Relaxed structures: monolayer BiOBr on Re(10-10)

The learned potential PET-MAD placed the sheet on the contact. DFT then relaxed the sheet and the contact's outer planes.

The sheet on a slab of the contact (Bi10Br10O10Re48), relaxed in r2SCAN+rVV10:
78
Lattice="3.8985 3.8985 0 -11.6954 7.7969 0 0 0 30.1375" pbc="T T F"
Re -1.624 1.624 7.052
Re 0.325 3.574 7.052
Re -4.873 4.873 7.052
Re -2.924 6.822 7.052
Re -8.122 8.122 7.052
Re -6.173 10.071 7.052
Re 0.975 0.975 7.677
Re 2.924 2.924 7.677
Re -2.274 4.223 7.677
Re -7.472 5.523 7.677
Re -0.325 6.173 7.677
Re -5.523 7.472 7.677
Re -0.65 2.599 9.264
Re -5.848 3.898 9.264
Re 1.299 4.548 9.264
Re -3.899 5.848 9.264
Re -9.096 7.147 9.264
Re -7.147 9.096 9.264
Re 0 0 10.018
Re 1.949 1.949 10.018
Re -3.249 3.249 10.018
Re -1.3 5.198 10.018
Re -6.497 6.497 10.018
Re -4.548 8.447 10.018
Re -1.624 1.624 11.66
Re 0.325 3.574 11.66
Re -4.873 4.873 11.66
Re -2.924 6.822 11.66
Re -8.122 8.122 11.66
Re -6.173 10.071 11.66
Re 0.975 0.975 12.413
Re 2.924 2.924 12.413
Re -2.274 4.223 12.413
Re -7.472 5.523 12.413
Re -0.325 6.173 12.413
Re -5.523 7.472 12.413
Re -0.657 2.593 13.968
Re -5.847 3.913 13.964
Re 1.306 4.556 13.969
Re -3.912 5.848 13.963
Re -9.097 7.132 13.963
Re -7.132 9.098 13.963
Re -1.309 5.209 14.614
Re -9.737 9.738 14.611
Re -0.008 0.01 14.67
Re -3.239 3.24 14.671
Re -6.501 6.503 14.662
Re -4.544 8.444 14.667
Br -3.581 3.597 17.314
Br -7.427 7.442 17.265
Br -3.693 7.607 17.262
Br -7.533 11.45 17.321
Br 0.28 3.636 17.389
Bi -5.574 5.593 18.932
Bi -5.548 9.465 18.931
Bi -1.664 1.683 18.95
Bi -1.648 5.566 18.974
Bi -9.471 9.491 18.978
O 0.292 1.675 20.199
O -1.669 3.635 20.2
O 2.243 3.626 20.199
O -7.51 5.578 20.177
O -3.611 5.581 20.174
O 0.282 5.586 20.2
O -9.458 7.529 20.175
O -5.56 7.528 20.177
O -1.663 7.528 20.174
O -7.51 9.477 20.175
Bi -7.51 7.529 21.438
Bi -3.61 7.527 21.439
Bi -3.621 3.64 21.454
Bi 0.287 3.631 21.46
Bi -7.501 11.418 21.454
Br -1.662 1.681 23.031
Br -5.565 5.584 23.026
Br -1.665 5.583 23.038
Br -9.456 9.476 23.036
Br -5.556 9.473 23.026

The sheet on a slab of the contact (Bi10Br10O10Re60), relaxed in r2SCAN+rVV10:
90
Lattice="3.8985 3.8985 0 -11.6954 7.7969 0 0 0 32.5191" pbc="T T F"
Re -0.65 2.599 7.051
Re -5.848 3.898 7.051
Re 1.299 4.548 7.051
Re -3.899 5.848 7.051
Re -9.096 7.147 7.051
Re -7.147 9.096 7.051
Re 0 0 7.696
Re 1.949 1.949 7.696
Re -3.249 3.249 7.696
Re -1.3 5.198 7.696
Re -6.497 6.497 7.696
Re -4.548 8.447 7.696
Re -1.624 1.624 9.267
Re 0.325 3.574 9.267
Re -4.873 4.873 9.267
Re -2.924 6.822 9.267
Re -8.122 8.122 9.267
Re -6.173 10.071 9.267
Re 0.975 0.975 10.03
Re 2.924 2.924 10.03
Re -2.274 4.223 10.03
Re -7.472 5.523 10.03
Re -0.325 6.173 10.03
Re -5.523 7.472 10.03
Re -0.65 2.599 11.641
Re -5.848 3.898 11.641
Re 1.299 4.548 11.641
Re -3.899 5.848 11.641
Re -9.096 7.147 11.641
Re -7.147 9.096 11.641
Re 0 0 12.408
Re 1.949 1.949 12.408
Re -3.249 3.249 12.408
Re -1.3 5.198 12.408
Re -6.497 6.497 12.408
Re -4.548 8.447 12.408
Re -1.624 1.624 14.014
Re 0.325 3.574 14.014
Re -4.873 4.873 14.014
Re -2.924 6.822 14.014
Re -8.122 8.122 14.014
Re -6.173 10.071 14.014
Re 0.975 0.975 14.781
Re 2.924 2.924 14.781
Re -2.274 4.223 14.781
Re -7.472 5.523 14.781
Re -0.325 6.173 14.781
Re -5.523 7.472 14.781
Re -0.662 2.599 16.329
Re 1.3 4.561 16.329
Re -3.886 5.848 16.329
Re -9.102 7.142 16.333
Re -1.95 7.784 16.329
Re -7.141 9.102 16.333
Re 1.94 1.959 16.984
Re -3.25 3.252 17.032
Re -1.297 5.196 17.032
Re -6.488 6.488 16.984
Re -4.558 8.457 17.038
Re -7.786 11.686 17.037
Br -4.136 4.152 19.631
Br -0.405 4.319 19.63
Br -0.293 0.311 19.68
Br -4.245 8.161 19.68
Br -8.117 8.135 19.752
Bi -2.283 2.302 21.295
Bi 1.643 2.275 21.338
Bi -6.18 6.199 21.339
Bi -2.255 6.172 21.296
Bi -6.168 10.085 21.314
O -0.319 2.289 22.54
O -6.166 4.238 22.54
O -2.269 4.236 22.542
O 1.628 4.236 22.54
O -4.219 6.185 22.541
O -0.32 6.186 22.543
O -8.112 6.179 22.563
O -10.072 8.14 22.563
O -6.161 8.13 22.564
O -8.122 10.091 22.564
Bi -0.329 0.348 23.818
Bi -4.219 4.238 23.804
Bi -0.318 4.235 23.803
Bi -8.117 8.135 23.824
Bi -4.208 8.126 23.818
Br -2.274 2.291 25.392
Br 1.627 2.289 25.404
Br -6.167 6.184 25.403
Br -2.264 6.179 25.392
Br -6.169 10.085 25.396
